Relaxed structures from a DFT study of a Si dangling bond (backed by two Si and one O) near the interface of HfO2/SiO2 on Si(001) (model 2)

They can include metastable forms and reference structures, such as a clean host or a free molecule. Learned potentials proposed many of the starting structures, and made any amorphous part.

A reaction's end (H5Hf33O130Si122, charge +1), relaxed in r2SCAN:
290
Lattice="10.8885 0 0 0 10.8885 0 -0.2638 -0.329 39.0348" pbc="T T T"
O 7.944 7.992 0.185
O 2.734 8.077 0.241
O 2.654 2.582 0.342
Si 9.016 9.184 0.534
Si 7.346 1.634 0.609
Si 1.647 6.896 0.562
Si 1.562 1.429 0.713
Si 8.962 3.447 0.691
Si 6.829 6.887 0.653
Si 3.837 9.2 0.711
Si 3.737 3.72 0.773
Si 10.77 8.027 1.706
Si 5.455 2.53 1.829
Si 10.758 2.54 1.932
Si 8.017 5.244 1.884
Si 2.61 5.321 2.045
Si 2.662 10.735 2.016
Si 8.083 10.767 2.018
Si 5.359 8.043 2.056
Si 9.452 6.646 3.173
Si 1.208 9.345 3.236
Si 4.081 1.215 3.288
Si 1.195 3.95 3.315
Si 6.683 3.926 3.298
Si 9.505 1.16 3.366
Si 4.012 6.641 3.378
Si 6.687 9.444 3.374
Si 2.651 2.586 4.609
Si 8.083 2.563 4.639
Si 2.592 8.02 4.638
Si 8.102 8.012 4.602
Si 5.355 5.264 4.705
Si 10.749 5.32 4.652
Si 10.83 10.687 4.7
Si 5.335 10.764 4.739
Si 1.314 1.202 5.994
Si 6.725 1.234 6.042
Si 3.975 3.927 6.044
Si 9.414 3.938 6.015
Si 1.252 6.654 6.005
Si 6.737 6.657 5.999
Si 3.949 9.373 6.031
Si 9.433 9.351 6.031
Si 10.814 2.565 7.337
Si 5.362 2.584 7.4
Si 2.617 5.313 7.38
Si 8.069 5.299 7.383
Si 5.343 8.004 7.357
Si 10.795 7.994 7.382
Si 2.623 10.742 7.401
Si 8.065 10.733 7.378
Si 4.003 1.209 8.737
Si 9.444 1.215 8.714
Si 1.264 3.933 8.719
Si 9.428 6.65 8.744
Si 1.26 9.354 8.742
Si 6.7 9.36 8.73
Si 6.714 3.962 8.766
Si 3.982 6.667 8.758
Si 2.647 2.594 10.067
Si 8.114 2.597 10.099
Si 5.341 5.313 10.128
Si 10.798 5.293 10.083
Si 2.634 8.042 10.143
Si 8.06 8.001 10.101
Si 5.349 10.727 10.084
Si 10.728 10.67 10.063
Si 1.258 1.157 11.299
Si 6.743 1.199 11.393
Si 4.013 3.915 11.48
Si 9.428 4.027 11.511
Si 1.226 6.657 11.459
Si 6.705 6.676 11.498
Si 9.383 9.345 11.507
Si 4.003 9.425 11.513
Si 10.671 2.373 12.612
Si 2.568 -0.066 12.787
Si 5.433 2.528 12.777
Si 2.649 5.34 12.778
Si 8 10.739 12.833
Si 8.03 5.338 12.93
Si 10.736 7.968 12.869
Si 5.409 8.086 12.875
H 1.096 2.808 13.512
Si 3.952 1.313 14.13
Si 4.022 6.681 14.126
Si 1.258 9.383 14.105
Si 9.431 1.161 14.157
Si 6.734 3.845 14.244
Si 6.646 9.511 14.348
Si 1.529 4.059 14.41
Si 9.328 6.721 14.368
Si 5.03 4.984 15.357
Si 10.498 4.963 15.407
Si 2.8 8.21 15.404
Si 3.493 3.195 15.526
Si 10.652 10.543 15.461
Si 8.349 2.676 15.572
Si 4.863 10.591 15.581
Si 8.264 8.485 15.725
O 9.434 3.85 15.919
O 3.856 9.346 15.932
O 9.526 9.483 16.028
H 0.397 0.322 16.628
O 0.479 5.367 16.697
O 2.061 7.513 16.666
H 5.366 5.355 16.76
O 5.049 0.455 17.016
O 8.023 1.904 16.959
O 3.864 2.793 17.08
O 7.548 8.328 17.195
Si 1.189 6.5 17.565
Si 4.669 1.712 17.99
O -0.01 7.328 18.239
Si 7.621 1.458 18.483
O 2.157 5.649 18.543
O 7.56 10.712 18.505
Si 7.577 9.1 18.643
O 6.106 2.074 18.671
O 3.878 7.471 19.099
O 3.586 1.507 19.194
O 8.912 8.635 19.422
O 4.205 9.995 19.43
O 6.331 8.52 19.524
O 8.686 2.025 19.555
Si 3.083 6.206 19.741
Si 10.336 7.894 19.651
Si 4.758 8.561 19.912
Si 3.638 0.336 20.288
O 4.208 5.195 20.262
O 0.59 8.765 20.312
O 10.478 3.821 20.581
O 9.943 6.594 20.6
Si 9.669 2.413 20.835
O 6.809 5.789 20.815
O 2.025 6.566 20.938
O 2.225 -0.126 20.974
O -0.141 1.163 21.022
Si 5.428 5.124 21.327
O 4.578 0.698 21.532
O 4.258 8.386 21.459
O 5.555 3.57 21.706
O 6.982 10.462 21.719
Hf 8.271 6.687 21.783
Hf 1.952 8.512 21.774
Hf 0.267 5.243 21.868
Si 1.02 0.547 21.957
O 8.775 2.465 22.193
O 9.123 8.633 22.23
Si 5.71 0.223 22.543
O 6.843 7.97 22.683
Si 7.733 9.369 22.672
O 0.671 10.018 22.716
O 5.087 5.783 22.826
O 9.237 5.431 22.883
O 1.685 1.574 22.96
O 0.578 7.367 23.004
O 0.028 3.684 23.065
O 2.053 5.033 23.155
O 6.123 1.493 23.471
Hf 5.425 3.501 23.649
O 2.933 8.206 23.568
Hf 4.937 7.722 23.669
O 5.422 9.992 23.714
Hf 9.145 3.333 23.948
O 8.203 10.097 24.04
Hf 10.367 8.883 24.081
Hf 1.648 3.196 24.15
O 3.699 2.768 24.329
O 7.22 3.989 24.286
Hf 1.964 6.572 24.51
O 8.948 7.741 25.01
Hf 6.723 0.365 25.241
O -0.1 2.418 25.231
O 3.828 6.534 25.2
O 8.29 1.858 25.282
O 6.16 7.493 25.321
O 0.647 5.226 25.36
O 0.108 10.268 25.446
O 0.659 7.836 25.648
O 5.229 4.328 25.873
O 9.11 4.478 25.938
O 5.852 1.917 26.149
Hf 9.971 6.34 26.144
O 2.078 3.362 26.164
Hf 9.828 0.835 26.302
Hf 3.929 2.665 26.443
Hf 7.189 3.579 26.411
Hf 7.48 8.536 26.516
O 5.744 10.001 26.462
O 8.242 10.456 26.54
Hf 5.172 6.239 26.776
Hf 0.247 3.712 27.045
O 3.318 0.869 27.198
Hf 1.24 9.455 27.192
O 3.111 8.701 27.298
O 6.862 5.213 27.542
O 8.95 7.521 27.518
O 9.738 2.332 27.695
O 0.06 0.052 27.907
O -0.142 5.56 27.881
O 6.223 7.737 27.889
Hf 4.529 10.046 28.154
O 7.248 2.772 28.312
O 3.869 3.359 28.348
O 3.819 6.083 28.251
O 1.129 2.684 28.53
O 0.757 8.052 28.518
O 6.472 10.046 29.11
Hf 2.838 1.699 29.159
O 2.361 10.212 29.181
Hf 9.929 7.113 29.319
Hf 2.732 7.592 29.251
O 4.646 0.806 29.379
Hf 10.484 1.371 29.458
Hf 7.174 4.465 29.537
O 8.611 0.705 29.618
Hf 6.615 1.242 29.569
O 4.417 8.551 29.684
O 8.888 5.414 29.75
Hf 4.109 4.64 30.012
O 5.905 5.963 30.005
Hf 6.366 8.055 29.95
O 8.511 8.357 30.118
O 5.674 3.14 30.276
O 1.427 1.223 30.523
O 2.695 5.937 30.516
O 2.909 3.147 30.827
O 10.49 10.4 30.794
O 10.467 2.834 31.046
O -0.16 6.431 31.021
O 1.866 8.191 31.055
Hf 1.621 10.161 31.183
Hf 8.512 10.264 31.234
O 7.852 3.792 31.388
O 7.033 1.078 31.506
Hf 9.698 4.705 31.582
O 6.744 9.196 31.69
Hf 1.363 2.689 32.03
O 3.371 10.398 32.05
O 4.931 4.672 32.152
Hf 1.563 6.509 32.248
Hf 6.16 2.827 32.331
O 0.81 4.564 32.49
O 5.425 7.361 32.544
O 1.105 0.699 32.916
O 4.74 1.56 32.939
Si 4.757 5.967 33.141
Si 6.175 8.694 33.131
O 8.856 10.313 33.209
Si 4.186 0.1 33.302
O 9.009 5.388 33.288
O 3.199 6.247 33.357
O 0.59 7.605 33.58
O 5.254 9.851 33.778
O 6.61 3.318 34.183
O 7.401 8.399 34.158
Si 1.654 0.89 34.426
O 1.585 2.591 34.379
O 5.625 5.754 34.479
O 3.137 0.31 34.566
Si 8.547 9.512 34.578
Si 9.253 5.148 34.853
O 10.194 3.808 35
Si 0.046 7.644 35.083
Si 6.423 4.541 35.195
O 9.91 8.895 35.224
Si 0.807 3.557 35.514
O 10.063 6.355 35.527
O 0.732 0.383 35.641
O 1.647 4.892 35.742
O 7.891 4.993 35.701
O 7.896 10.388 35.802
O 1.346 7.549 36.093
O 5.505 4.25 36.497
Si 1.941 6.167 36.715
O 0.737 2.661 36.862
O 3.558 6.185 36.91
Si 0.217 1.128 36.991
O 9.505 1.094 37.097
Si 8.337 -0.02 37.272
Si 4.689 5.185 37.521
O 7.104 0.672 38.1
O 1.161 5.878 38.131
O 8.982 9.652 38.16
O 0.837 0.45 38.319
H 9.079 3.514 38.345
O 5.752 6.064 38.372
O 3.929 4.123 38.454
H 4.204 9.469 38.542

A reaction's end (H5Hf33O130Si122, charge +1), relaxed in r2SCAN:
290
Lattice="10.8885 0 0 0 10.8885 0 -0.2638 -0.329 39.0348" pbc="T T T"
O 7.952 7.986 0.186
O 2.741 8.07 0.242
O 2.664 2.576 0.341
Si 9.023 9.178 0.536
Si 7.353 1.628 0.613
Si 1.653 6.89 0.565
Si 1.57 1.424 0.715
Si 8.97 3.441 0.694
Si 6.837 6.881 0.655
Si 3.845 9.192 0.713
Si 3.745 3.714 0.775
Si 10.777 8.022 1.709
Si 5.463 2.524 1.832
Si 10.767 2.535 1.935
Si 8.025 5.238 1.886
Si 2.617 5.314 2.047
Si 2.67 10.729 2.017
Si 8.092 10.761 2.021
Si 5.366 8.035 2.058
Si 9.46 6.64 3.176
Si 1.216 9.339 3.237
Si 4.089 1.207 3.289
Si 1.203 3.945 3.32
Si 6.692 3.919 3.3
Si 9.516 1.153 3.368
Si 4.019 6.633 3.38
Si 6.696 9.438 3.377
Si 2.659 2.578 4.611
Si 8.094 2.556 4.64
Si 2.599 8.012 4.639
Si 8.11 8.005 4.604
Si 5.362 5.255 4.706
Si 10.757 5.316 4.657
Si 10.84 10.68 4.704
Si 5.343 10.757 4.742
Si 1.323 1.198 6
Si 6.738 1.226 6.043
Si 3.983 3.916 6.046
Si 9.423 3.93 6.019
Si 6.744 6.647 5.998
Si 1.26 6.651 6.013
Si 9.444 9.342 6.032
Si 3.956 9.364 6.031
Si 10.824 2.56 7.343
Si 5.376 2.576 7.4
Si 2.622 5.299 7.38
Si 8.073 5.29 7.384
Si 5.349 7.992 7.355
Si 10.804 7.993 7.392
Si 2.632 10.733 7.404
Si 8.081 10.725 7.378
Si 4.017 1.201 8.734
Si 9.452 1.21 8.718
Si 1.271 3.928 8.731
Si 9.435 6.639 8.743
Si 6.713 9.346 8.72
Si 6.724 3.95 8.773
Si 3.99 6.65 8.755
Si 1.263 9.362 8.756
Si 2.665 2.581 10.067
Si 8.136 2.599 10.103
Si 5.348 5.298 10.131
Si 10.779 5.274 10.095
Si 2.636 8.023 10.131
Si 8.064 7.987 10.098
Si 5.365 10.709 10.074
Si 10.754 10.7 10.09
Si 1.264 1.199 11.341
Si 6.753 1.196 11.376
Si 1.237 6.633 11.45
Si 4.01 3.913 11.485
Si 9.467 3.962 11.54
Si 6.722 6.648 11.499
Si 9.389 9.345 11.491
Si 4.025 9.386 11.486
Si 2.615 -0.074 12.731
Si 5.439 2.51 12.769
Si 0.041 2.557 12.777
Si 2.599 5.285 12.799
Si 8.002 10.724 12.824
Si 8.044 5.298 12.923
Si 10.706 7.935 12.853
Si 5.406 8.045 12.869
Si 1.357 9.323 14.039
Si 3.97 1.268 14.111
Si 9.431 1.288 14.058
Si 4.006 6.63 14.114
Si 1.368 3.863 14.242
Si 6.715 3.831 14.253
Si 6.636 9.488 14.334
Si 9.334 6.679 14.378
Si 10.502 10.408 15.026
Si 4.954 4.908 15.348
Si 10.543 4.931 15.406
Si 2.83 8.15 15.427
Si 3.382 3.128 15.454
Si 8.342 2.692 15.59
Si 4.864 10.562 15.573
Si 8.231 8.433 15.697
O 9.423 3.861 15.93
O 3.859 9.312 15.936
O 9.525 9.475 15.902
O 0.47 5.329 16.731
O 2.043 7.494 16.673
H 5.261 5.263 16.762
O 5.044 0.426 17.009
O 8.047 1.88 16.958
O 3.78 2.724 17.017
O 7.585 8.345 17.197
H 0.401 0.767 17.567
Si 1.176 6.473 17.575
H 0.567 0.089 17.834
Si 4.639 1.704 17.948
O -0.016 7.322 18.242
Si 7.599 1.467 18.479
O 7.538 10.72 18.516
O 6.082 2.095 18.613
O 2.155 5.644 18.56
Si 7.579 9.11 18.649
O 3.873 7.478 19.097
O 3.584 1.508 19.182
O 8.921 8.657 19.422
O 4.21 10 19.431
O 6.331 8.514 19.514
O 8.654 2.034 19.563
Si 3.084 6.213 19.748
Si 10.336 7.896 19.653
Si 4.758 8.564 19.911
Si 3.638 0.344 20.282
O 4.214 5.209 20.267
O 0.594 8.771 20.304
O 10.46 3.828 20.578
O 9.937 6.602 20.607
Si 9.652 2.42 20.836
O 6.816 5.792 20.824
O 2.026 6.574 20.945
O 2.221 -0.114 20.964
O 10.736 1.171 21.016
Si 5.432 5.131 21.333
O 4.576 0.706 21.529
O 4.26 8.39 21.458
O 5.555 3.576 21.709
O 6.976 10.464 21.715
Hf 8.272 6.69 21.798
Hf 1.951 8.52 21.774
Si 1.015 0.556 21.948
Hf 0.265 5.245 21.867
O 8.767 2.47 22.199
O 9.123 8.639 22.229
Si 5.706 0.227 22.54
O 6.844 7.976 22.689
Si 7.733 9.376 22.671
O 0.667 10.026 22.709
O 5.09 5.79 22.83
O 9.245 5.435 22.895
O 1.684 1.581 22.951
O 0.578 7.377 23.003
O 0.029 3.68 23.057
O 2.049 5.037 23.153
O 6.124 1.496 23.468
O 2.933 8.213 23.567
Hf 5.427 3.5 23.652
Hf 4.937 7.728 23.671
O 5.42 9.998 23.713
Hf 9.147 3.339 23.952
O 8.205 10.109 24.034
Hf 1.648 3.2 24.147
Hf 10.367 8.891 24.082
O 3.697 2.769 24.328
O 7.221 3.994 24.287
Hf 1.962 6.578 24.508
O 8.948 7.75 25.01
Hf 6.725 0.37 25.238
O -0.098 2.423 25.231
O 3.826 6.541 25.201
O 8.291 1.863 25.283
O 6.16 7.498 25.323
O 0.643 5.231 25.355
O 0.111 10.275 25.446
O 0.659 7.841 25.648
O 5.227 4.333 25.872
O 9.11 4.483 25.94
O 5.851 1.924 26.141
Hf 9.97 6.346 26.142
O 2.079 3.37 26.162
Hf 9.829 0.839 26.303
Hf 3.927 2.667 26.443
Hf 7.188 3.583 26.411
Hf 7.478 8.54 26.522
O 5.745 10.007 26.462
O 8.244 10.459 26.537
Hf 5.17 6.243 26.777
Hf 0.249 3.717 27.046
O 3.316 0.871 27.196
Hf 1.244 9.46 27.194
O 3.113 8.702 27.299
O 6.86 5.217 27.542
O 8.949 7.523 27.518
O 9.74 2.337 27.695
O 0.061 0.056 27.907
O -0.138 5.566 27.879
O 6.219 7.741 27.892
Hf 4.531 10.046 28.155
O 7.248 2.774 28.309
O 3.871 3.36 28.348
O 3.819 6.084 28.251
O 1.131 2.687 28.53
O 0.757 8.057 28.518
O 6.473 10.047 29.111
Hf 2.839 1.7 29.159
O 2.362 10.216 29.18
Hf 9.93 7.116 29.319
Hf 2.732 7.592 29.251
O 4.648 0.808 29.376
Hf 10.485 1.374 29.459
Hf 7.176 4.467 29.536
O 8.613 0.707 29.615
Hf 6.618 1.243 29.568
O 8.891 5.415 29.748
O 4.417 8.553 29.686
Hf 4.11 4.64 30.012
O 5.906 5.964 30.005
Hf 6.365 8.055 29.956
O 8.51 8.357 30.12
O 5.676 3.141 30.275
O 1.428 1.224 30.523
O 2.696 5.938 30.515
O 2.911 3.147 30.828
O 10.491 10.402 30.792
O 10.469 2.835 31.047
O -0.158 6.433 31.021
O 1.867 8.193 31.055
Hf 1.623 10.163 31.185
Hf 8.514 10.267 31.235
O 7.854 3.795 31.386
O 7.038 1.081 31.504
Hf 9.701 4.707 31.583
O 6.745 9.203 31.69
Hf 1.365 2.69 32.032
O 3.374 10.403 32.047
O 4.934 4.673 32.151
Hf 1.566 6.51 32.249
Hf 6.163 2.829 32.331
O 0.814 4.566 32.489
O 5.434 7.361 32.536
O 1.107 0.697 32.917
O 4.747 1.559 32.94
Si 4.762 5.97 33.138
Si 6.178 8.695 33.131
O 8.859 10.314 33.209
Si 4.189 0.1 33.301
O 9.012 5.389 33.288
O 3.206 6.254 33.353
O 0.594 7.606 33.581
O 5.253 9.848 33.778
O 6.613 3.321 34.182
O 7.406 8.4 34.157
Si 1.656 0.89 34.426
O 1.587 2.59 34.377
O 5.631 5.758 34.475
O 3.139 0.31 34.564
Si 8.552 9.512 34.58
Si 9.257 5.148 34.854
O 10.197 3.809 35.001
Si 0.051 7.644 35.084
Si 6.426 4.544 35.194
O 9.915 8.895 35.223
Si 0.81 3.557 35.516
O 10.066 6.356 35.527
O 0.736 0.382 35.641
O 1.651 4.892 35.741
O 7.894 4.995 35.701
O 7.9 10.386 35.804
O 1.35 7.547 36.094
O 5.506 4.251 36.494
Si 1.944 6.165 36.718
O 0.741 2.659 36.862
O 3.561 6.183 36.912
Si 0.222 1.125 36.993
O 9.51 1.09 37.099
Si 8.343 -0.024 37.275
Si 4.694 5.184 37.523
O 7.11 0.667 38.103
O 1.164 5.875 38.132
O 8.988 9.646 38.161
O 0.844 0.447 38.319
H 9.087 3.508 38.348
O 5.759 6.061 38.373
O 3.936 4.119 38.455
H 4.213 9.459 38.543

A reaction's end (H5Hf33O130Si122, charge +1), relaxed in r2SCAN:
290
Lattice="10.8885 0 0 0 10.8885 0 -0.2638 -0.329 39.0348" pbc="T T T"
O 7.945 7.991 0.183
O 2.735 8.074 0.241
O 2.656 2.579 0.34
Si 9.017 9.182 0.532
Si 7.347 1.633 0.609
Si 1.647 6.894 0.562
Si 1.563 1.427 0.712
Si 8.965 3.446 0.691
Si 6.831 6.885 0.652
Si 3.839 9.197 0.711
Si 3.737 3.718 0.772
Si 10.77 8.026 1.705
Si 5.456 2.53 1.827
Si 10.76 2.539 1.932
Si 8.019 5.243 1.883
Si 2.61 5.318 2.045
Si 2.662 10.733 2.015
Si 8.085 10.766 2.018
Si 5.36 8.04 2.056
Si 9.453 6.645 3.172
Si 1.209 9.342 3.234
Si 4.082 1.214 3.284
Si 1.196 3.949 3.317
Si 6.685 3.924 3.297
Si 9.508 1.157 3.365
Si 4.013 6.638 3.378
Si 6.689 9.443 3.374
Si 2.653 2.584 4.609
Si 8.086 2.562 4.636
Si 2.591 8.014 4.636
Si 8.103 8.01 4.601
Si 5.357 5.261 4.704
Si 10.75 5.32 4.653
Si 10.832 10.683 4.699
Si 5.334 10.763 4.735
Si 1.315 1.2 5.992
Si 6.726 1.232 6.035
Si 3.978 3.924 6.045
Si 9.415 3.937 6.014
Si 1.253 6.653 6.011
Si 6.739 6.654 5.997
Si 9.438 9.345 6.031
Si 3.948 9.37 6.025
Si 10.817 2.563 7.333
Si 5.342 8.003 7.349
Si 5.374 2.586 7.399
Si 2.614 5.304 7.382
Si 8.07 5.298 7.383
Si 10.797 7.992 7.393
Si 2.623 10.737 7.397
Si 8.066 10.729 7.368
Si 4.008 1.206 8.722
Si 9.433 1.221 8.7
Si 1.26 3.927 8.726
Si 3.984 6.665 8.75
Si 6.707 9.351 8.719
Si 6.724 3.959 8.773
Si 9.432 6.64 8.751
Si 1.253 9.368 8.752
Si 2.657 2.577 10.059
Si 8.141 2.611 10.106
Si 5.346 5.317 10.122
Si 10.781 5.269 10.1
Si 2.62 8.027 10.138
Si 8.06 7.996 10.1
Si 5.37 10.739 10.063
Si 10.708 10.689 10.064
Si 1.205 1.211 11.3
Si 6.772 1.196 11.377
Si 3.987 3.941 11.46
Si 1.221 6.634 11.46
Si 6.726 6.654 11.502
Si 4.074 9.379 11.477
Si 9.37 9.35 11.506
Si 9.482 3.956 11.561
Si 2.406 10.591 12.585
Si 5.469 2.581 12.705
Si 0.026 2.525 12.823
Si 2.601 5.295 12.804
Si 10.696 7.93 12.849
Si 8.023 10.765 12.85
Si 8.055 5.309 12.928
Si 5.43 8.055 12.892
H 2.78 1.002 13.552
Si 9.477 1.207 14.128
Si 3.999 6.66 14.109
Si 1.2 9.322 14.12
Si 4.15 1.436 14.223
Si 1.388 3.86 14.249
Si 6.727 3.851 14.26
Si 6.666 9.503 14.348
Si 9.333 6.693 14.387
Si 10.547 4.934 15.404
Si 5.005 4.993 15.368
Si 2.785 8.179 15.39
Si 3.425 3.247 15.547
Si 10.625 10.562 15.455
Si 8.369 2.676 15.573
Si 4.88 10.549 15.591
Si 8.272 8.471 15.731
O 9.424 3.87 15.927
O 3.819 9.35 15.895
O 9.523 9.483 16.032
H 0.425 0.296 16.616
O 0.488 5.339 16.717
O 2.061 7.502 16.667
H 5.361 5.377 16.763
O 5.017 0.456 17.006
O 8.026 1.9 16.956
O 3.819 2.799 17.092
O 7.545 8.325 17.197
Si 1.19 6.482 17.567
Si 4.644 1.72 17.985
O -0.004 7.321 18.239
Si 7.611 1.46 18.477
O 7.543 10.713 18.5
O 6.091 2.076 18.649
O 2.166 5.648 18.551
Si 7.579 9.101 18.643
O 3.884 7.473 19.107
O 3.576 1.502 19.199
O 8.921 8.646 19.414
O 4.215 9.997 19.437
O 6.337 8.517 19.529
O 8.668 2.024 19.558
Si 10.339 7.893 19.647
Si 3.087 6.208 19.748
Si 4.765 8.561 19.921
Si 3.637 0.333 20.294
O 4.21 5.195 20.268
O 0.592 8.765 20.311
O 10.47 3.82 20.581
O 9.94 6.597 20.6
Si 9.662 2.411 20.834
O 6.81 5.792 20.818
O 2.027 6.568 20.943
O 2.224 -0.13 20.977
O 10.742 1.162 21.016
Si 5.431 5.125 21.331
O 4.574 0.703 21.538
O 4.263 8.388 21.467
O 5.561 3.571 21.709
O 6.977 10.463 21.721
Hf 8.271 6.689 21.787
Hf 1.948 8.514 21.776
Hf 0.264 5.243 21.866
Si 1.015 0.547 21.954
O 8.774 2.463 22.196
O 9.12 8.636 22.23
Si 5.707 0.226 22.547
O 6.841 7.971 22.687
Si 7.73 9.37 22.674
O 0.665 10.02 22.715
O 5.088 5.782 22.829
O 9.236 5.432 22.885
O 1.68 1.577 22.955
O 0.575 7.369 23.005
O 0.026 3.686 23.064
O 2.05 5.034 23.155
O 6.122 1.496 23.474
O 2.93 8.208 23.57
Hf 5.424 3.504 23.652
Hf 4.935 7.724 23.67
O 5.42 9.995 23.719
Hf 9.143 3.334 23.949
O 8.201 10.098 24.041
Hf 1.646 3.196 24.149
Hf 10.363 8.884 24.082
O 3.697 2.768 24.329
O 7.22 3.99 24.289
Hf 1.962 6.573 24.51
O 8.945 7.741 25.011
Hf 6.721 0.367 25.243
O -0.101 2.418 25.23
O 3.825 6.534 25.201
O 8.288 1.859 25.283
O 6.158 7.494 25.323
O 0.645 5.228 25.361
O 0.107 10.27 25.447
O 0.657 7.837 25.65
O 5.227 4.329 25.874
O 9.109 4.479 25.94
Hf 9.969 6.341 26.145
O 5.85 1.919 26.152
O 2.076 3.363 26.163
Hf 9.827 0.836 26.303
Hf 3.927 2.666 26.443
Hf 7.188 3.579 26.413
Hf 7.478 8.537 26.518
O 5.742 10.002 26.464
O 8.241 10.457 26.541
Hf 5.17 6.24 26.777
Hf 0.246 3.713 27.045
O 3.316 0.87 27.199
Hf 1.238 9.455 27.192
O 3.109 8.703 27.299
O 6.86 5.214 27.543
O 8.949 7.523 27.518
O 9.737 2.333 27.695
O 0.059 0.053 27.907
O -0.143 5.561 27.882
O 6.222 7.738 27.89
Hf 4.527 10.047 28.156
O 7.248 2.773 28.314
O 3.867 3.361 28.348
O 3.817 6.085 28.252
O 1.127 2.685 28.531
O 0.755 8.053 28.518
O 6.47 10.047 29.112
Hf 2.836 1.701 29.16
O 2.361 10.213 29.183
Hf 9.928 7.113 29.32
Hf 2.73 7.593 29.252
O 4.644 0.808 29.38
Hf 10.483 1.372 29.459
Hf 7.173 4.466 29.538
O 8.609 0.706 29.618
Hf 6.614 1.243 29.57
O 4.416 8.552 29.685
O 8.886 5.415 29.751
Hf 4.107 4.642 30.012
O 5.903 5.965 30.006
Hf 6.364 8.056 29.952
O 8.509 8.358 30.119
O 5.672 3.142 30.277
O 1.426 1.224 30.523
O 2.693 5.938 30.516
O 2.907 3.149 30.828
O 10.489 10.401 30.793
O 10.466 2.835 31.046
O -0.162 6.432 31.022
O 1.864 8.192 31.056
Hf 1.621 10.162 31.184
Hf 8.512 10.265 31.234
O 7.85 3.794 31.389
O 7.032 1.08 31.506
Hf 9.697 4.706 31.584
O 6.743 9.199 31.69
Hf 1.362 2.69 32.03
O 3.371 10.402 32.049
O 4.93 4.674 32.153
Hf 1.562 6.509 32.249
Hf 6.159 2.828 32.331
O 0.809 4.565 32.491
O 5.425 7.362 32.542
O 1.104 0.699 32.916
O 4.74 1.562 32.942
Si 4.756 5.969 33.141
Si 6.174 8.695 33.131
O 8.855 10.314 33.209
Si 4.185 0.102 33.302
O 9.008 5.388 33.29
O 3.199 6.25 33.356
O 0.588 7.605 33.581
O 5.252 9.852 33.778
O 6.609 3.32 34.183
O 7.4 8.4 34.159
Si 1.652 0.891 34.426
O 1.584 2.591 34.379
O 5.626 5.757 34.478
O 3.135 0.31 34.566
Si 8.547 9.513 34.578
Si 9.252 5.148 34.855
O 10.193 3.809 35.003
Si 0.045 7.645 35.084
Si 6.422 4.543 35.195
O 9.909 8.896 35.224
Si 0.807 3.557 35.516
O 10.061 6.357 35.529
O 0.731 0.383 35.64
O 1.647 4.893 35.741
O 7.89 4.994 35.703
O 7.895 10.389 35.802
O 1.344 7.55 36.094
O 5.503 4.251 36.496
Si 1.939 6.168 36.715
O 0.738 2.661 36.863
O 3.557 6.187 36.91
Si 0.217 1.128 36.991
O 9.505 1.095 37.098
Si 8.338 -0.02 37.272
Si 4.688 5.186 37.52
O 7.104 0.672 38.1
O 1.16 5.877 38.131
O 8.982 9.651 38.159
O 0.837 0.448 38.318
H 9.082 3.514 38.345
O 5.752 6.064 38.372
O 3.926 4.125 38.453
H 4.206 9.465 38.542
